Relaxed point defects in NaTe2ZnLi (P3m1)

Each is one defect in a periodic cell, named by the atoms that it adds and removes. Nearby atoms may have rearranged, and its site needn't be the most stable one. Unless it was free, the lattice is the bulk crystal's, which may come from another functional.

Cu in place of one Zn atom (CuLi19Na19Te38Zn18, charge -1), relaxed in r2SCAN:
95
Lattice="11.162 -3.8666 -7.6064 -2.2324 11.5999 -7.6064 13.3944 0 7.6064" pbc="T T T"
Te 11.154 6.473 -13.142
Zn 8.98 5.168 -12.16
Li 8.934 2.575 -10.296
Li 6.713 6.446 -10.3
Li 15.612 6.447 -10.299
Li 11.161 6.525 -10.329
Te 11.17 1.28 -9.509
Te 8.943 5.15 -9.526
Te 13.385 5.152 -9.525
Te 2.237 9.021 -9.496
Te 6.713 9.026 -9.525
Na 8.967 7.752 -7.754
Na 13.37 7.752 -7.752
Na 13.391 -0.051 -7.677
Na 8.963 -0.021 -7.682
Na 6.722 3.859 -7.73
Na 11.163 3.867 -7.741
Na 15.608 3.866 -7.723
Na 4.489 7.742 -7.733
Na 17.849 7.74 -7.728
Te 11.177 -1.299 -5.538
Te 15.598 -1.303 -5.532
Te 4.453 2.577 -5.534
Te 8.905 2.589 -5.53
Te 13.385 2.569 -5.529
Te 17.863 2.586 -5.529
Te 2.229 6.432 -5.538
Te 11.149 6.441 -5.515
Te 15.618 6.447 -5.524
Te 6.688 6.453 -5.527
Te 20.092 6.456 -5.534
Te 4.445 10.316 -5.533
Te 8.915 10.319 -5.517
Zn 8.968 -2.537 -4.55
Zn 2.16 9.041 -4.551
Cu 13.381 -2.565 -4.481
Zn 17.804 -2.541 -4.549
Zn 11.142 1.227 -4.549
Zn 15.633 1.224 -4.543
Zn 6.681 1.288 -4.527
Zn 20.089 1.281 -4.531
Zn 13.381 5.143 -4.521
Zn 4.452 5.154 -4.528
Zn 8.914 5.152 -4.517
Zn 17.867 5.154 -4.523
Zn 6.674 9.037 -4.527
Zn 11.148 9.024 -4.525
Zn 15.612 9.028 -4.518
Li 6.708 -1.3 -2.687
Li 11.243 -1.336 -2.729
Li 15.557 -1.336 -2.722
Li 20.088 -1.301 -2.688
Li 4.465 2.57 -2.679
Li 8.933 2.564 -2.684
Li 13.398 2.564 -2.688
Li 17.86 2.565 -2.685
Li 2.234 6.448 -2.689
Li 6.691 6.438 -2.677
Li 11.158 6.441 -2.669
Li 15.634 6.442 -2.675
Li 8.927 10.311 -2.675
Li 13.398 10.307 -2.676
Te 13.4 -2.583 -1.852
Te 17.857 -2.579 -1.916
Te 22.331 -2.58 -1.893
Te 2.236 1.282 -1.905
Te 6.696 1.278 -1.899
Te 11.163 1.273 -1.917
Te 15.633 1.275 -1.913
Te 20.101 1.274 -1.898
Te 4.459 5.144 -1.898
Te 8.921 5.145 -1.884
Te 17.87 5.149 -1.894
Te 13.4 5.159 -1.89
Te 6.693 9.018 -1.897
Te 11.164 9.026 -1.893
Na 13.396 -0.051 -0.144
Na 4.434 0.011 -0.072
Na 8.943 -0.006 -0.124
Na 17.847 -0.02 -0.131
Na 6.652 3.844 -0.064
Na 11.173 3.838 -0.119
Na 15.625 3.853 -0.126
Na 8.926 7.738 -0.109
Na 13.397 7.78 -0.068
Te 15.615 -1.289 2.084
Te 20.065 -1.282 2.072
Te 8.931 2.58 2.07
Te 13.392 2.572 2.076
Te 11.158 6.429 2.07
Zn 11.151 1.3 3.086
Zn 15.62 1.283 3.078
Zn 13.392 5.16 3.077
Li 13.398 2.573 4.926
Na 13.429 0.029 7.54
